Relaxed surfaces of SnGeB6 (Imma)

Miller indices refer to the conventional cell with roughly a = 8.7 Å, b = 13.4 Å, c = 6.3 Å. A slab's termination, or an adsorbate's site, needn't be the most stable one. Unless it was free, the lattice is the bulk crystal's, which may come from another functional.

A (010) slab (48 B, 8 Ge and 8 Sn atoms), relaxed in r2SCAN:
64
Lattice="6.2706 0 0 0 8.7152 0 0 0 27.725" pbc="T T F"
Sn 4.706 2.178 7.776
Sn 4.706 6.538 7.776
Ge 3.155 0 8.35
Ge 6.257 4.358 8.347
B 6.129 0.876 9.12
B 3.282 3.481 9.119
B 3.282 5.234 9.119
B 6.129 7.839 9.12
B 1.792 4.358 9.449
B 1.349 0 9.451
B 4.751 0 9.741
B 4.661 4.358 9.739
B 0.988 1.503 10.421
B 2.153 2.855 10.419
B 2.153 5.86 10.419
B 0.988 7.213 10.421
B 5.276 1.509 10.578
B 4.135 2.849 10.577
B 4.135 5.866 10.577
B 5.276 7.206 10.578
B 1.443 0 11.298
B 1.697 4.358 11.297
B 4.882 0 11.473
B 4.529 4.358 11.471
B 0.049 0.901 11.872
B 3.091 3.457 11.871
B 3.091 5.258 11.871
B 0.049 7.815 11.872
Ge 3.147 0 12.503
Ge 6.263 4.358 12.502
Sn 0.182 1.962 13.864
Sn 2.953 2.396 13.861
Sn 2.953 6.319 13.861
Sn 0.182 6.753 13.864
Ge 3.142 0 15.223
Ge 6.259 4.358 15.222
B 0.044 0.9 15.854
B 3.086 3.457 15.853
B 3.086 5.258 15.853
B 0.044 7.815 15.854
B 4.877 0 16.254
B 4.524 4.358 16.252
B 1.438 0 16.428
B 1.693 4.358 16.427
B 5.271 1.509 17.148
B 4.13 2.849 17.147
B 4.13 5.866 17.147
B 5.271 7.207 17.148
B 0.983 1.503 17.306
B 2.148 2.855 17.304
B 2.148 5.86 17.304
B 0.983 7.213 17.306
B 4.745 0 17.986
B 4.655 4.358 17.984
B 1.344 0 18.276
B 1.786 4.358 18.274
B 6.124 0.877 18.606
B 3.277 3.481 18.605
B 3.277 5.234 18.605
B 6.124 7.839 18.606
Ge 3.149 0 19.378
Ge 6.251 4.358 19.375
Sn 4.699 2.18 19.949
Sn 4.699 6.535 19.949

A (010) slab (96 B, 16 Ge and 16 Sn atoms), relaxed in r2SCAN with the first 40 atoms held:
128
Lattice="6.2706 0 0 0 17.4304 0 0 0 26.3717" pbc="T T F"
B 0.015 0.906 10.528
B 3.12 3.452 10.528
B 3.12 5.264 10.528
B 0.015 7.809 10.528
B 0.015 9.621 10.528
B 3.12 12.167 10.528
B 3.12 13.979 10.528
B 0.015 16.524 10.528
Ge 3.113 0 11.156
Ge 0.023 4.358 11.156
Ge 3.113 8.715 11.156
Ge 0.023 13.073 11.156
Sn 6.08 1.965 12.509
Sn 3.326 2.392 12.509
Sn 3.326 6.323 12.509
Sn 6.08 6.75 12.509
Sn 6.08 10.68 12.509
Sn 3.326 11.108 12.509
Sn 3.326 15.038 12.509
Sn 6.08 15.465 12.509
Ge 3.113 0 13.862
Ge 0.023 4.358 13.862
Ge 3.113 8.715 13.862
Ge 0.023 13.073 13.862
B 0.015 0.906 14.49
B 3.12 3.452 14.49
B 3.12 5.264 14.49
B 0.015 7.809 14.49
B 0.015 9.621 14.49
B 3.12 12.167 14.49
B 3.12 13.979 14.49
B 0.015 16.524 14.49
B 1.415 0 14.989
B 4.859 0 14.971
B 1.721 4.358 14.989
B 4.547 4.358 14.971
B 1.415 8.715 14.989
B 4.859 8.715 14.971
B 1.721 13.073 14.989
B 4.547 13.073 14.971
Ge 3.135 7.591 7.386
Ge 0.001 14.197 7.386
Ge 3.135 0.992 7.458
Ge 0.001 3.365 7.459
B 3.14 5.285 7.703
B 6.266 16.502 7.703
B 6.267 1.159 7.789
B 3.139 3.199 7.789
B 6.266 9.395 7.808
B 3.139 12.392 7.809
B 6.267 7.776 7.886
B 3.139 14.011 7.886
B 1.382 0.129 8.174
B 4.884 0.129 8.183
B 1.753 4.229 8.174
B 4.522 4.228 8.183
B 1.427 8.572 8.214
B 4.839 8.572 8.223
B 1.708 13.215 8.214
B 4.567 13.216 8.223
B 1.013 10.192 9.039
B 5.256 10.189 9.045
B 2.122 11.596 9.039
B 4.151 11.598 9.046
B 2.127 5.776 9.112
B 4.145 5.773 9.12
B 1.008 16.011 9.112
B 5.26 16.014 9.12
B 0.98 1.529 9.209
B 5.292 1.527 9.216
B 2.155 2.828 9.209
B 4.114 2.83 9.216
B 0.984 7.122 9.168
B 5.288 7.123 9.174
B 2.152 14.665 9.168
B 4.118 14.664 9.174
B 1.417 0.026 10.03
B 4.857 0.027 10.047
B 1.718 4.332 10.03
B 4.549 4.33 10.047
B 1.422 8.693 10.015
B 4.851 8.693 10.03
B 1.713 13.094 10.015
B 4.555 13.095 10.03
B 0.987 1.513 15.869
B 5.283 1.511 15.86
B 2.148 2.845 15.869
B 4.123 2.846 15.86
B 2.148 5.871 15.869
B 4.123 5.869 15.861
B 0.986 7.202 15.869
B 5.283 7.204 15.86
B 0.987 10.228 15.869
B 5.283 10.227 15.86
B 2.148 11.56 15.869
B 4.123 11.561 15.86
B 2.149 14.586 15.869
B 4.123 14.584 15.86
B 0.987 15.917 15.869
B 5.283 15.919 15.861
B 4.836 0 16.74
B 4.57 4.358 16.74
B 4.836 8.715 16.74
B 4.57 13.073 16.74
B 1.427 0 16.752
B 1.708 4.357 16.752
B 1.426 8.715 16.752
B 1.709 13.073 16.752
B 6.264 0.884 17.254
B 3.142 3.473 17.254
B 3.142 5.241 17.254
B 6.264 7.831 17.253
B 6.264 9.599 17.254
B 3.142 12.189 17.254
B 3.142 13.957 17.253
B 6.264 16.547 17.254
Ge 3.135 0.001 17.9
Ge 0.001 4.357 17.9
Ge 3.134 8.713 17.899
Ge 0.001 13.075 17.899
Sn 6.268 2.102 19.292
Sn 3.137 2.256 19.292
Sn 3.136 6.458 19.292
Sn 6.268 6.613 19.291
Sn 6.269 10.817 19.29
Sn 3.137 10.971 19.289
Sn 3.14 15.175 19.291
Sn 0.001 15.33 19.292
